Relaxed structures: Pm-3m KMgF3(100) on I-42d ZnSnP2(100)

4 cells of KMgF3(100) on 1 of ZnSnP2(100), with [011] along [010]; the film is strained by +1.0% and +0.8% in the plane and −0.3% along its normal. The learned potential PET-MAD placed the film on the substrate, for up to three pairs of terminations. DFT then relaxed up to 6 Å on each side of the interface, with the rest of the substrate held and the rest of the film rigid, and the same atoms of each slab alone.

The interface (60 F, 20 K, 20 Mg, 32 P, 16 Sn and 16 Zn atoms), relaxed in r2SCAN+rVV10:
164
Lattice="5.6306 0 0 0 11.2849 0 0 0 56" pbc="T T F"
P 1.908 7.796 6.548
P 3.415 9.414 6.518
Sn 2.365 0.152 7.932
Sn 5.529 8.641 7.97
Zn 2.511 6.189 8.144
Zn 0.534 2.205 8.412
P 1.469 4.253 9.162
P 4.263 1.264 9.347
P 4.208 7.052 9.439
P 1.33 9.898 9.638
Sn 2.878 2.81 10.775
Sn 0.032 5.601 10.817
Zn 2.808 8.47 10.796
Zn 5.595 11.284 10.864
P 4.223 9.874 12.099
P 1.285 1.411 12.223
P 1.531 7.053 12.223
P 4.223 4.232 12.346
Sn 2.815 0 13.63
Zn 0 2.821 13.63
Zn 2.815 5.642 13.63
Sn 0 8.464 13.63
P 1.408 4.232 14.915
P 4.346 1.411 15.038
P 4.1 7.053 15.038
P 1.408 9.874 15.161
Zn 0 0 16.445
Sn 2.815 2.821 16.445
Sn 0 5.642 16.445
Zn 2.815 8.464 16.445
P 4.223 9.874 17.73
P 1.285 1.411 17.853
P 1.531 7.053 17.853
P 4.223 4.232 17.976
Sn 2.815 0 19.261
Zn 0 2.821 19.261
Zn 2.815 5.642 19.261
Sn 0 8.464 19.261
P 1.408 4.232 20.545
P 4.346 1.411 20.669
P 4.1 7.053 20.669
P 1.408 9.874 20.792
Zn 0 0 22.076
Sn 2.815 2.821 22.076
Sn 0 5.642 22.076
Zn 2.815 8.464 22.076
P 4.223 9.874 23.361
P 1.265 1.393 23.488
P 1.499 7.114 23.509
P 4.257 4.221 23.588
Zn 2.876 5.675 24.802
Zn 0.019 2.828 24.917
Sn 2.768 11.221 24.889
Sn 5.539 8.478 24.968
P 1.499 4.288 26.035
P 4.236 1.403 26.24
P 4.161 6.91 26.382
P 1.358 9.878 26.574
Zn 2.288 7.841 27.381
Zn 0.309 0.518 27.502
Sn 2.921 3.001 27.675
Sn 0.44 5.805 27.76
P 0.915 2.136 29.054
P 5.019 3.782 29.084
F 2.923 0.076 31.596
F 2.918 5.754 31.573
F 0.106 8.559 31.605
F 2.922 8.557 31.573
F 0.091 0.073 31.665
Mg 1.509 1.505 31.744
F 2.925 2.916 31.707
Mg 4.332 4.327 31.747
F 0.121 5.761 31.654
Mg 1.52 7.152 31.752
Mg 4.323 9.967 31.759
F 0.107 2.917 31.926
K 4.32 1.502 33.645
K 1.521 4.328 33.646
K 4.333 7.142 33.628
K 1.509 9.977 33.627
F 1.56 1.43 33.697
F 4.28 4.409 33.696
F 1.536 7.167 33.682
F 4.306 9.943 33.687
F 0.105 2.916 35.635
F 0.105 8.557 35.648
F 0.102 0.088 35.656
F 2.923 0.085 35.678
Mg 1.516 1.498 35.66
F 2.921 2.916 35.658
Mg 4.325 4.333 35.66
F 0.108 5.743 35.656
F 2.917 5.745 35.678
Mg 1.515 7.15 35.666
F 2.921 8.557 35.661
Mg 4.326 9.965 35.667
F 1.513 1.505 37.636
K 4.328 1.505 37.636
K 1.513 4.326 37.636
F 4.328 4.326 37.636
F 1.513 7.147 37.636
K 4.328 7.147 37.636
K 1.513 9.968 37.636
F 4.328 9.968 37.636
F 0.105 0.094 39.606
F 2.921 0.094 39.606
Mg 1.513 1.505 39.606
F 0.105 2.915 39.606
F 2.921 2.915 39.606
Mg 4.328 4.326 39.606
F 0.105 5.736 39.606
F 2.921 5.736 39.606
Mg 1.513 7.147 39.606
F 0.105 8.557 39.606
F 2.921 8.557 39.606
Mg 4.328 9.968 39.606
F 1.513 1.505 41.575
K 4.328 1.505 41.575
K 1.513 4.326 41.575
F 4.328 4.326 41.575
F 1.513 7.147 41.575
K 4.328 7.147 41.575
K 1.513 9.968 41.575
F 4.328 9.968 41.575
F 0.105 0.094 43.545
F 2.921 0.094 43.545
Mg 1.513 1.505 43.545
F 0.105 2.915 43.545
F 2.921 2.915 43.545
Mg 4.328 4.326 43.545
F 0.105 5.736 43.545
F 2.921 5.736 43.545
Mg 1.513 7.147 43.545
F 0.105 8.557 43.545
F 2.921 8.557 43.545
Mg 4.328 9.968 43.545
F 1.512 1.506 45.521
K 4.326 1.503 45.508
K 1.51 4.324 45.508
F 4.327 4.327 45.521
F 1.512 7.148 45.521
K 4.326 7.146 45.508
K 1.51 9.967 45.508
F 4.327 9.97 45.521
F 0.105 0.094 47.487
F 2.921 0.095 47.488
Mg 1.511 1.505 47.505
F 0.105 2.917 47.488
F 2.921 2.916 47.487
Mg 4.327 4.327 47.505
F 0.105 5.737 47.487
F 2.921 5.738 47.488
Mg 1.511 7.148 47.505
F 0.105 8.559 47.488
F 2.921 8.558 47.487
Mg 4.327 9.969 47.505
K 4.329 1.507 49.389
K 1.514 4.328 49.389
K 4.329 7.149 49.389
K 1.514 9.971 49.389
F 1.511 1.506 49.474
F 4.326 4.328 49.474
F 1.511 7.149 49.474
F 4.326 9.97 49.474

The strained slab of Pm-3m KMgF3(100) alone (60 F, 20 K and 20 Mg atoms), relaxed in r2SCAN+rVV10:
100
Lattice="5.6306 0 0 0 11.2849 0 0 0 32" pbc="T T F"
F 0.102 0.092 7.091
F 2.918 0.088 7.087
F 0.104 2.91 7.088
F 2.917 2.912 7.089
F 0.102 5.733 7.09
F 2.917 5.73 7.092
F 0.103 8.555 7.089
F 2.917 8.555 7.091
Mg 1.513 1.501 7.199
Mg 4.327 4.321 7.201
Mg 1.511 7.142 7.202
Mg 4.327 9.964 7.2
F 1.51 1.501 9.133
K 4.328 1.5 9.073
K 1.512 4.326 9.071
F 4.326 4.319 9.132
F 1.509 7.141 9.133
K 4.328 7.147 9.073
K 1.511 9.966 9.069
F 4.325 9.965 9.132
F 0.105 0.087 11.096
F 2.92 0.089 11.096
Mg 1.512 1.5 11.105
F 0.102 2.907 11.097
F 2.918 2.912 11.097
Mg 4.328 4.321 11.105
F 0.107 5.731 11.097
F 2.92 5.731 11.095
Mg 1.513 7.142 11.105
F 0.102 8.551 11.095
F 2.918 8.554 11.096
Mg 4.327 9.964 11.105
F 1.512 1.499 13.075
K 4.327 1.499 13.075
K 1.512 4.321 13.075
F 4.327 4.321 13.075
F 1.512 7.142 13.075
K 4.327 7.142 13.075
K 1.512 9.963 13.075
F 4.327 9.963 13.075
F 0.104 0.089 15.044
F 2.919 0.089 15.044
Mg 1.512 1.499 15.044
F 0.104 2.91 15.044
F 2.919 2.91 15.044
Mg 4.327 4.321 15.044
F 0.104 5.731 15.044
F 2.919 5.731 15.044
Mg 1.512 7.142 15.044
F 0.104 8.552 15.044
F 2.919 8.552 15.044
Mg 4.327 9.963 15.044
F 1.512 1.499 17.014
K 4.327 1.499 17.014
K 1.512 4.321 17.014
F 4.327 4.321 17.014
F 1.512 7.142 17.014
K 4.327 7.142 17.014
K 1.512 9.963 17.014
F 4.327 9.963 17.014
F 0.104 0.089 18.984
F 2.919 0.089 18.984
Mg 1.512 1.499 18.984
F 0.104 2.91 18.984
F 2.919 2.91 18.984
Mg 4.327 4.321 18.984
F 0.104 5.731 18.984
F 2.919 5.731 18.984
Mg 1.512 7.142 18.984
F 0.104 8.552 18.984
F 2.919 8.552 18.984
Mg 4.327 9.963 18.984
K 4.324 1.498 20.947
K 1.509 4.319 20.947
K 4.324 7.14 20.947
K 1.509 9.961 20.947
F 1.511 1.501 20.96
F 4.326 4.322 20.96
F 1.511 7.143 20.96
F 4.326 9.964 20.96
F 0.104 0.089 22.926
F 2.919 0.09 22.927
Mg 1.51 1.5 22.944
F 0.104 2.911 22.927
F 2.919 2.91 22.926
Mg 4.325 4.321 22.944
F 0.104 5.731 22.926
F 2.919 5.732 22.927
Mg 1.51 7.143 22.944
F 0.104 8.554 22.927
F 2.919 8.553 22.926
Mg 4.325 9.964 22.944
K 4.327 1.502 24.828
K 1.512 4.323 24.828
K 4.327 7.144 24.828
K 1.512 9.966 24.828
F 1.509 1.501 24.913
F 4.325 4.322 24.913
F 1.509 7.144 24.913
F 4.325 9.965 24.913

The interface (60 F, 20 K, 20 Mg, 32 P, 16 Sn and 16 Zn atoms), relaxed in r2SCAN+rVV10:
164
Lattice="5.6306 0 0 0 11.2849 0 0 0 57.6" pbc="T T F"
P 1.908 7.796 7.048
P 3.415 9.414 7.018
Sn 2.365 0.152 8.432
Sn 5.529 8.641 8.47
Zn 2.511 6.189 8.644
Zn 0.534 2.205 8.912
P 1.469 4.253 9.662
P 4.263 1.264 9.847
P 4.208 7.052 9.939
P 1.33 9.898 10.139
Sn 2.878 2.81 11.276
Sn 0.032 5.601 11.317
Zn 2.808 8.47 11.296
Zn 5.595 11.284 11.364
P 4.223 9.874 12.6
P 1.285 1.411 12.723
P 1.531 7.053 12.723
P 4.223 4.232 12.846
Sn 2.815 0 14.13
Zn 0 2.821 14.13
Zn 2.815 5.642 14.13
Sn 0 8.464 14.13
P 1.408 4.232 15.415
P 4.346 1.411 15.538
P 4.1 7.053 15.538
P 1.408 9.874 15.661
Zn 0 0 16.946
Sn 2.815 2.821 16.946
Sn 0 5.642 16.946
Zn 2.815 8.464 16.946
P 4.223 9.874 18.23
P 1.285 1.411 18.353
P 1.531 7.053 18.353
P 4.223 4.232 18.476
Sn 2.815 0 19.761
Zn 0 2.821 19.761
Zn 2.815 5.642 19.761
Sn 0 8.464 19.761
P 1.408 4.232 21.046
P 4.346 1.411 21.169
P 4.1 7.053 21.169
P 1.408 9.874 21.292
Zn 0 0 22.576
Sn 2.815 2.821 22.576
Sn 0 5.642 22.576
Zn 2.815 8.464 22.576
P 4.223 9.874 23.861
P 1.27 1.39 23.989
P 1.5 7.114 24.009
P 4.257 4.22 24.087
Zn 2.876 5.674 25.302
Zn 0.021 2.826 25.415
Sn 2.777 11.226 25.395
Sn 5.542 8.485 25.467
P 1.504 4.28 26.535
P 4.242 1.413 26.75
P 4.165 6.913 26.874
P 1.362 9.887 27.076
Zn 2.275 7.831 27.848
Zn 0.329 0.549 28.008
Sn 2.936 3.018 28.193
Sn 0.438 5.796 28.245
P 0.92 2.158 29.588
P 5.034 3.79 29.653
F 1.237 4.797 32.737
F 4.038 7.607 32.726
F 1.226 10.401 32.739
F 4.033 1.936 32.752
K 4.039 4.756 32.834
K 1.223 7.593 32.842
K 4.04 10.44 32.84
K 1.228 1.961 32.872
F 2.632 0.54 34.743
F 5.447 0.541 34.74
Mg 4.039 1.955 34.712
F 2.633 3.37 34.741
F 5.447 3.37 34.735
Mg 1.225 4.782 34.705
F 2.632 6.193 34.732
F 5.447 6.191 34.727
Mg 4.039 7.599 34.7
F 2.632 9.008 34.73
F 5.446 9.008 34.73
Mg 1.224 10.416 34.707
K 1.224 1.957 36.712
F 4.04 1.957 36.698
F 1.222 4.782 36.695
K 4.039 4.781 36.709
K 1.224 7.599 36.711
F 4.04 7.6 36.693
F 1.223 10.416 36.696
K 4.039 10.418 36.711
F 2.631 0.547 38.673
F 5.446 0.547 38.673
Mg 4.038 1.958 38.673
F 2.631 3.368 38.673
F 5.446 3.368 38.673
Mg 1.223 4.779 38.673
F 2.631 6.189 38.673
F 5.446 6.189 38.673
Mg 4.038 7.6 38.673
F 2.631 9.011 38.673
F 5.446 9.011 38.673
Mg 1.223 10.421 38.673
K 1.223 1.958 40.643
F 4.038 1.958 40.643
F 1.223 4.779 40.643
K 4.038 4.779 40.643
K 1.223 7.6 40.643
F 4.038 7.6 40.643
F 1.223 10.421 40.643
K 4.038 10.421 40.643
F 2.631 0.547 42.612
F 5.446 0.547 42.612
Mg 4.038 1.958 42.612
F 2.631 3.368 42.612
F 5.446 3.368 42.612
Mg 1.223 4.779 42.612
F 2.631 6.189 42.612
F 5.446 6.189 42.612
Mg 4.038 7.6 42.612
F 2.631 9.011 42.612
F 5.446 9.011 42.612
Mg 1.223 10.421 42.612
K 1.223 1.958 44.582
F 4.038 1.958 44.582
F 1.223 4.779 44.582
K 4.038 4.779 44.582
K 1.223 7.6 44.582
F 4.038 7.6 44.582
F 1.223 10.421 44.582
K 4.038 10.421 44.582
F 2.63 0.548 46.56
F 5.444 0.544 46.562
Mg 4.041 1.958 46.552
F 2.629 3.366 46.562
F 5.445 3.369 46.56
Mg 1.226 4.779 46.552
F 2.63 6.19 46.56
F 5.444 6.187 46.562
Mg 4.041 7.6 46.552
F 2.629 9.008 46.562
F 5.445 9.011 46.56
Mg 1.226 10.421 46.552
F 4.038 1.959 48.523
F 1.223 4.78 48.523
F 4.038 7.601 48.523
F 1.223 10.422 48.523
K 1.222 1.958 48.58
K 4.037 4.779 48.58
K 1.222 7.6 48.58
K 4.037 10.421 48.58
Mg 4.037 1.958 50.456
Mg 1.222 4.779 50.456
Mg 4.037 7.601 50.456
Mg 1.222 10.422 50.456
F 2.628 0.549 50.562
F 5.442 0.545 50.563
F 2.627 3.366 50.563
F 5.444 3.37 50.562
F 2.628 6.191 50.562
F 5.442 6.188 50.563
F 2.627 9.009 50.563
F 5.444 9.013 50.562

The strained slab of Pm-3m KMgF3(100) alone (60 F, 20 K and 20 Mg atoms), relaxed in r2SCAN+rVV10:
100
Lattice="5.6306 0 0 0 11.2849 0 0 0 32" pbc="T T F"
F 4.033 1.966 7.092
F 1.218 4.787 7.092
F 4.033 7.608 7.092
F 1.218 10.429 7.092
K 1.219 1.966 7.178
K 4.035 4.787 7.178
K 1.219 7.609 7.178
K 4.035 10.43 7.178
F 2.626 0.555 9.08
F 5.441 0.555 9.08
Mg 4.034 1.966 9.055
F 2.626 3.376 9.08
F 5.442 3.376 9.08
Mg 1.219 4.787 9.055
F 2.626 6.197 9.08
F 5.441 6.197 9.08
Mg 4.034 7.608 9.055
F 2.626 9.018 9.08
F 5.442 9.018 9.08
Mg 1.219 10.429 9.055
F 4.034 1.965 11.043
F 1.219 4.787 11.043
F 4.034 7.608 11.043
F 1.219 10.429 11.043
K 1.219 1.966 11.056
K 4.035 4.787 11.056
K 1.219 7.608 11.056
K 4.035 10.429 11.056
F 2.627 0.554 13.02
F 5.442 0.554 13.02
Mg 4.035 1.965 13.02
F 2.627 3.376 13.02
F 5.442 3.376 13.02
Mg 1.219 4.786 13.02
F 2.627 6.197 13.02
F 5.442 6.197 13.02
Mg 4.035 7.607 13.02
F 2.627 9.018 13.02
F 5.442 9.018 13.02
Mg 1.219 10.429 13.02
K 1.219 1.965 14.99
F 4.035 1.965 14.99
F 1.219 4.786 14.99
K 4.035 4.786 14.99
K 1.219 7.607 14.99
F 4.035 7.607 14.99
F 1.219 10.429 14.99
K 4.035 10.429 14.99
F 2.627 0.554 16.959
F 5.442 0.554 16.959
Mg 4.035 1.965 16.959
F 2.627 3.376 16.959
F 5.442 3.376 16.959
Mg 1.219 4.786 16.959
F 2.627 6.197 16.959
F 5.442 6.197 16.959
Mg 4.035 7.607 16.959
F 2.627 9.018 16.959
F 5.442 9.018 16.959
Mg 1.219 10.429 16.959
K 1.219 1.965 18.929
F 4.035 1.965 18.929
F 1.219 4.786 18.929
K 4.035 4.786 18.929
K 1.219 7.607 18.929
F 4.035 7.607 18.929
F 1.219 10.429 18.929
K 4.035 10.429 18.929
F 2.626 0.555 20.907
F 5.441 0.552 20.909
Mg 4.037 1.965 20.899
F 2.625 3.373 20.909
F 5.441 3.376 20.907
Mg 1.222 4.787 20.899
F 2.626 6.197 20.907
F 5.441 6.194 20.909
Mg 4.037 7.608 20.899
F 2.625 9.016 20.909
F 5.441 9.019 20.907
Mg 1.222 10.429 20.899
K 1.218 1.965 22.927
F 4.035 1.966 22.87
F 1.219 4.787 22.87
K 4.033 4.786 22.927
K 1.218 7.608 22.927
F 4.035 7.609 22.87
F 1.219 10.43 22.87
K 4.033 10.429 22.927
Mg 4.033 1.966 24.803
Mg 1.218 4.787 24.803
Mg 4.033 7.608 24.803
Mg 1.218 10.43 24.803
F 2.624 0.557 24.91
F 5.438 0.553 24.91
F 2.623 3.374 24.91
F 5.439 3.378 24.91
F 2.624 6.199 24.91
F 5.438 6.195 24.91
F 2.623 9.016 24.91
F 5.439 9.02 24.91
